Relaxed structures from a DFT study of pyrrole adsorbed on amorphous SiO2 with 4.1 OH per nm²

They can include metastable forms and reference structures, such as a clean host or a free molecule. Learned potentials proposed many of the starting structures, and made any amorphous part.

A slab (C4H17NO60Si29), relaxed in r2SCAN+rVV10 with the first 34 atoms held:
111
Lattice="12.0481 0 0 -0.1842 12.0409 0 0 0 32" pbc="T T F"
H 6.495 8.504 5
H 1.397 2.37 5.221
H 5.891 4.253 5.189
H 11.44 11.547 5.236
O 0.269 11.591 5.618
O 0.771 2.226 5.933
O 8.161 3.645 6.092
H 10.633 4.226 6.212
Si 6.606 3.958 6.436
Si 6.571 8.685 6.449
Si 0.771 0.764 6.654
O 7.192 10.182 6.744
H 2.94 4.14 6.884
Si 9.444 3.98 7.027
O 5.941 2.668 7.147
O 7.549 7.546 7.092
O 5.076 8.57 7.086
O 2.237 0.405 7.21
O 6.488 5.182 7.481
O 9.145 0.083 7.704
O 11.695 0.874 7.784
O 9.067 5.368 7.81
O 3.884 10.753 7.875
O 9.703 2.679 7.951
Si 7.654 6.183 7.968
Si 7.948 10.878 8
Si 3.326 0.06 8.346
Si 10.2 1.178 8.301
Si 4.285 9.267 8.312
O 8.806 9.659 8.647
O 2.967 8.441 8.835
O 6.863 11.426 9.101
O 5.329 9.28 9.562
O 2.308 11.819 9.685
Si 3.017 4.291 8.329
O 3.007 5.886 8.463
O 4.47 1.165 8.661
Si 5.369 2.514 8.67
O 4.386 3.746 8.99
O 1.811 3.575 9.147
O 7.317 6.417 9.535
Si 2.849 7.02 9.571
O 6.529 2.621 9.811
O 10.357 1.098 9.902
Si 9.198 9.468 10.214
O 1.404 6.786 10.274
O 11.731 3.281 10.55
O 10.687 9.985 10.497
O 4.132 7.027 10.577
Si 1.296 3.306 10.66
O 9 7.954 10.71
Si 7.111 11.488 10.706
O 9.043 3.181 10.774
Si 10.452 2.364 10.917
Si 4.962 8.4 10.91
O 7.97 0.86 11.034
Si 7.612 2.432 11.011
Si 7.655 7.078 10.966
Si 2.007 0.275 11.142
O 8.18 10.356 11.099
O 1.951 1.915 11.232
O 0.334 11.775 11.378
O 6.405 7.993 11.49
O 1.715 4.571 11.628
Si 1.181 6.121 11.741
O 5.868 11.322 11.728
O 3.965 9.26 11.842
Si 11.419 10.566 11.815
O 7.938 6.041 12.165
O 11.725 6.13 12.349
O 2.765 11.629 12.276
O 10.732 1.831 12.405
O 0.225 9.308 12.37
O 7.129 2.757 12.52
O 1.975 7.172 12.709
O 10.345 11.214 12.863
Si 3.375 10.275 12.956
Si 1.174 8.449 13.369
Si 5.963 11.277 13.381
Si 10.321 0.688 13.476
H 2.997 3.456 13.514
H 8.037 10.444 13.57
Si 8.256 6.449 13.722
O 9.72 7.174 13.73
O 8.766 0.957 13.816
Si 11.208 6.584 13.848
O 6.239 0.73 13.948
Si 7.396 1.856 13.879
O 2.288 9.494 13.879
O 7.137 10.26 13.865
O 4.578 10.677 13.934
H 7.053 8.327 14.142
N 2.524 3.45 14.401
O 7.128 7.387 14.364
O 0.171 7.736 14.428
H 2.098 1.367 14.55
O 8.378 5.095 14.616
O 11.28 0.76 14.766
O 11.117 5.304 14.841
H 9.283 4.932 14.934
H 2.647 5.528 14.867
H 11.691 1.597 15.014
C 1.981 2.345 14.989
H 7.555 3.704 15.07
O 7.298 2.767 15.18
C 2.27 4.56 15.155
H 11.934 4.897 15.189
C 1.36 2.75 16.151
C 1.544 4.156 16.259
H 0.883 2.104 16.872
H 1.241 4.788 17.078

A slab (C4H17NO60Si29), relaxed in r2SCAN+rVV10 with the first 34 atoms held:
111
Lattice="12.0481 0 0 -0.1842 12.0409 0 0 0 32" pbc="T T F"
H 6.495 8.504 5
H 1.397 2.37 5.221
H 5.891 4.253 5.189
H 11.44 11.547 5.236
O 0.269 11.591 5.618
O 0.771 2.226 5.933
O 8.161 3.645 6.092
H 10.633 4.226 6.212
Si 6.606 3.958 6.436
Si 6.571 8.685 6.449
Si 0.771 0.764 6.654
O 7.192 10.182 6.744
H 2.94 4.14 6.884
Si 9.444 3.98 7.027
O 5.941 2.668 7.147
O 7.549 7.546 7.092
O 5.076 8.57 7.086
O 2.237 0.405 7.21
O 6.488 5.182 7.481
O 9.145 0.083 7.704
O 11.695 0.874 7.784
O 9.067 5.368 7.81
O 3.884 10.753 7.875
O 9.703 2.679 7.951
Si 7.654 6.183 7.968
Si 7.948 10.878 8
Si 3.326 0.06 8.346
Si 10.2 1.178 8.301
Si 4.285 9.267 8.312
O 8.806 9.659 8.647
O 2.967 8.441 8.835
O 6.863 11.426 9.101
O 5.329 9.28 9.562
O 2.308 11.819 9.685
Si 3.012 4.29 8.331
O 2.986 5.883 8.478
O 4.471 1.166 8.662
Si 5.368 2.516 8.67
O 4.386 3.749 8.988
O 1.808 3.558 9.139
O 7.315 6.419 9.534
Si 2.841 7.024 9.582
O 6.534 2.623 9.809
O 10.359 1.096 9.903
Si 9.198 9.464 10.211
O 1.403 6.807 10.303
O 10.691 9.976 10.481
O 11.734 3.278 10.559
O 4.133 7.031 10.578
Si 1.302 3.309 10.66
O 8.996 7.953 10.711
Si 7.112 11.49 10.703
O 9.052 3.174 10.794
Si 10.462 2.358 10.923
Si 4.96 8.402 10.911
O 7.977 0.859 11.027
Si 7.614 2.431 11.012
Si 7.65 7.077 10.965
Si 2.011 0.279 11.141
O 8.186 10.36 11.102
O 1.947 1.914 11.23
O 0.336 11.775 11.369
O 6.406 7.998 11.491
O 1.718 4.577 11.61
O 5.872 11.33 11.729
Si 1.192 6.118 11.767
O 3.969 9.264 11.847
Si 11.44 10.549 11.789
O 7.93 6.037 12.161
O 0.256 9.303 12.339
O 2.767 11.63 12.272
O 10.753 1.805 12.41
O 11.738 6.128 12.384
O 7.129 2.744 12.522
O 1.987 7.173 12.731
O 10.363 11.183 12.854
Si 3.376 10.282 12.958
Si 10.301 0.656 13.442
Si 1.188 8.453 13.368
H 7.993 10.344 13.399
Si 5.962 11.276 13.381
H 2.484 3.096 13.704
Si 8.26 6.449 13.715
O 9.712 7.199 13.703
O 8.758 0.921 13.796
O 7.142 10.251 13.844
Si 7.398 1.846 13.877
Si 11.205 6.617 13.865
O 2.286 9.51 13.886
O 4.578 10.681 13.939
O 6.243 0.721 13.968
H 7.031 8.309 14.139
O 7.127 7.374 14.372
O 0.154 7.789 14.429
C 2.132 3.54 14.619
O 8.406 5.096 14.606
O 11.258 0.829 14.755
H 9.314 4.964 14.937
H 3.206 5.43 14.887
O 11.092 5.38 14.901
H 0.677 2.085 15.124
H 7.605 3.695 15.059
O 7.357 2.755 15.182
C 2.472 4.722 15.237
H 11.182 0.157 15.436
N 1.194 2.914 15.388
H 11.864 5.078 15.425
C 1.703 4.809 16.428
C 0.918 3.673 16.492
H 0.205 3.344 17.23
H 1.738 5.593 17.167

A slab (C4H17NO60Si29), relaxed in r2SCAN+rVV10 with the first 34 atoms held:
111
Lattice="12.0481 0 0 -0.1842 12.0409 0 0 0 32" pbc="T T F"
H 6.495 8.504 5
H 1.397 2.37 5.221
H 5.891 4.253 5.189
H 11.44 11.547 5.236
O 0.269 11.591 5.618
O 0.771 2.226 5.933
O 8.161 3.645 6.092
H 10.633 4.226 6.212
Si 6.606 3.958 6.436
Si 6.571 8.685 6.449
Si 0.771 0.764 6.654
O 7.192 10.182 6.744
H 2.94 4.14 6.884
Si 9.444 3.98 7.027
O 5.941 2.668 7.147
O 7.549 7.546 7.092
O 5.076 8.57 7.086
O 2.237 0.405 7.21
O 6.488 5.182 7.481
O 9.145 0.083 7.704
O 11.695 0.874 7.784
O 9.067 5.368 7.81
O 3.884 10.753 7.875
O 9.703 2.679 7.951
Si 7.654 6.183 7.968
Si 7.948 10.878 8
Si 3.326 0.06 8.346
Si 10.2 1.178 8.301
Si 4.285 9.267 8.312
O 8.806 9.659 8.647
O 2.967 8.441 8.835
O 6.863 11.426 9.101
O 5.329 9.28 9.562
O 2.308 11.819 9.685
Si 3.014 4.292 8.328
O 3.011 5.888 8.457
O 4.47 1.164 8.661
Si 5.364 2.515 8.667
O 4.383 3.746 8.989
O 1.806 3.578 9.144
O 7.322 6.419 9.536
Si 2.851 7.019 9.567
O 6.525 2.623 9.807
O 10.35 1.097 9.902
Si 9.195 9.474 10.217
O 1.405 6.791 10.266
O 11.728 3.279 10.544
O 10.678 10.001 10.511
O 4.134 7.026 10.574
Si 1.296 3.309 10.66
O 9.001 7.959 10.715
Si 7.106 11.489 10.705
O 9.037 3.185 10.764
Si 10.447 2.37 10.91
Si 4.963 8.397 10.908
O 7.958 0.863 11.038
Si 7.607 2.437 11.005
Si 7.659 7.08 10.967
Si 2.005 0.279 11.14
O 8.173 10.358 11.102
O 1.945 1.913 11.217
O 0.335 11.775 11.39
O 6.406 7.99 11.493
O 1.703 4.576 11.62
Si 1.183 6.122 11.732
O 5.86 11.318 11.724
O 3.967 9.256 11.845
Si 11.408 10.579 11.833
O 7.948 6.043 12.166
O 11.719 6.139 12.328
O 2.77 11.633 12.273
O 10.709 1.846 12.405
O 0.198 9.314 12.395
O 7.123 2.77 12.513
O 1.968 7.18 12.699
O 10.346 11.243 12.884
Si 3.365 10.271 12.95
Si 1.163 8.444 13.372
Si 5.946 11.284 13.375
Si 10.295 0.719 13.488
H 8.025 10.475 13.601
Si 8.258 6.43 13.73
O 8.728 0.947 13.814
Si 11.214 6.564 13.835
O 9.723 7.15 13.767
O 6.189 0.753 13.919
Si 7.371 1.863 13.87
H 3.906 4.332 13.923
O 2.276 9.497 13.875
O 7.123 10.285 13.882
O 4.562 10.687 13.935
H 3.865 1.833 14.006
H 7.043 8.299 14.153
O 7.126 7.36 14.377
O 0.17 7.714 14.43
N 3.172 2.406 14.462
C 3.17 3.768 14.473
O 8.373 5.065 14.609
O 11.185 0.898 14.817
H 11.943 1.498 14.798
O 11.151 5.249 14.792
H 11.925 4.67 14.851
H 9.281 4.876 14.9
H 7.523 3.697 15.082
C 2.162 1.926 15.248
O 7.243 2.765 15.175
C 2.132 4.183 15.278
H 2.047 0.868 15.421
H 1.922 5.208 15.545
C 1.49 3.012 15.775
H 0.686 2.965 16.495

A slab (C4H17NO60Si29), relaxed in r2SCAN+rVV10 with the first 34 atoms held:
111
Lattice="12.0481 0 0 -0.1842 12.0409 0 0 0 32" pbc="T T F"
H 6.495 8.504 5
H 1.397 2.37 5.221
H 5.891 4.253 5.189
H 11.44 11.547 5.236
O 0.269 11.591 5.618
O 0.771 2.226 5.933
O 8.161 3.645 6.092
H 10.633 4.226 6.212
Si 6.606 3.958 6.436
Si 6.571 8.685 6.449
Si 0.771 0.764 6.654
O 7.192 10.182 6.744
H 2.94 4.14 6.884
Si 9.444 3.98 7.027
O 5.941 2.668 7.147
O 7.549 7.546 7.092
O 5.076 8.57 7.086
O 2.237 0.405 7.21
O 6.488 5.182 7.481
O 9.145 0.083 7.704
O 11.695 0.874 7.784
O 9.067 5.368 7.81
O 3.884 10.753 7.875
O 9.703 2.679 7.951
Si 7.654 6.183 7.968
Si 7.948 10.878 8
Si 3.326 0.06 8.346
Si 10.2 1.178 8.301
Si 4.285 9.267 8.312
O 8.806 9.659 8.647
O 2.967 8.441 8.835
O 6.863 11.426 9.101
O 5.329 9.28 9.562
O 2.308 11.819 9.685
Si 3.015 4.294 8.328
O 3.016 5.891 8.452
O 4.471 1.165 8.66
Si 5.366 2.515 8.669
O 4.382 3.746 8.987
O 1.804 3.597 9.154
O 7.322 6.417 9.538
Si 2.855 7.018 9.565
O 6.526 2.631 9.81
O 10.351 1.094 9.902
Si 9.194 9.476 10.217
O 1.41 6.779 10.269
O 10.682 9.993 10.504
O 11.727 3.277 10.55
O 4.134 7.027 10.575
Si 1.294 3.305 10.665
O 9.002 7.959 10.713
Si 7.107 11.489 10.709
O 9.042 3.184 10.764
Si 10.448 2.361 10.914
Si 4.959 8.401 10.909
O 7.958 0.866 11.03
Si 7.61 2.438 11.006
Si 7.656 7.087 10.965
Si 2.006 0.279 11.139
O 8.177 10.36 11.099
O 1.947 1.913 11.215
O 0.334 11.777 11.364
O 6.404 7.997 11.492
O 1.693 4.564 11.647
Si 1.185 6.112 11.732
O 5.865 11.322 11.736
O 3.96 9.253 11.847
Si 11.422 10.576 11.816
O 7.944 6.065 12.18
O 11.72 6.133 12.339
O 2.757 11.62 12.267
O 10.71 1.835 12.406
O 0.223 9.305 12.362
O 7.145 2.769 12.521
O 1.965 7.163 12.71
O 10.385 11.229 12.891
Si 3.366 10.278 12.951
Si 1.178 8.448 13.351
Si 5.942 11.301 13.389
Si 10.312 0.703 13.489
Si 8.238 6.488 13.733
O 8.734 0.904 13.79
Si 11.206 6.583 13.826
O 9.722 7.183 13.769
Si 7.398 1.854 13.868
O 2.28 9.492 13.882
O 7.113 10.297 13.909
H 8.014 10.641 13.938
O 4.562 10.684 13.934
O 6.214 0.756 13.951
H 7.052 8.399 14.08
O 7.146 7.474 14.362
O 0.161 7.744 14.423
O 8.318 5.154 14.661
O 11.251 0.991 14.761
H 11.789 4.608 14.815
O 11.123 5.299 14.827
H 9.22 4.956 14.959
H 7.545 3.708 15.062
O 7.363 2.756 15.182
H 9.089 9.084 15.409
H 11.093 0.492 15.581
H 11.514 9.113 15.938
C 9.546 9.858 16.001
N 10.882 9.816 16.29
C 9.014 10.961 16.628
H 7.978 11.261 16.609
C 11.22 10.867 17.093
C 10.075 11.603 17.323
H 0.184 11.004 17.439
H 10.187 0.445 17.939
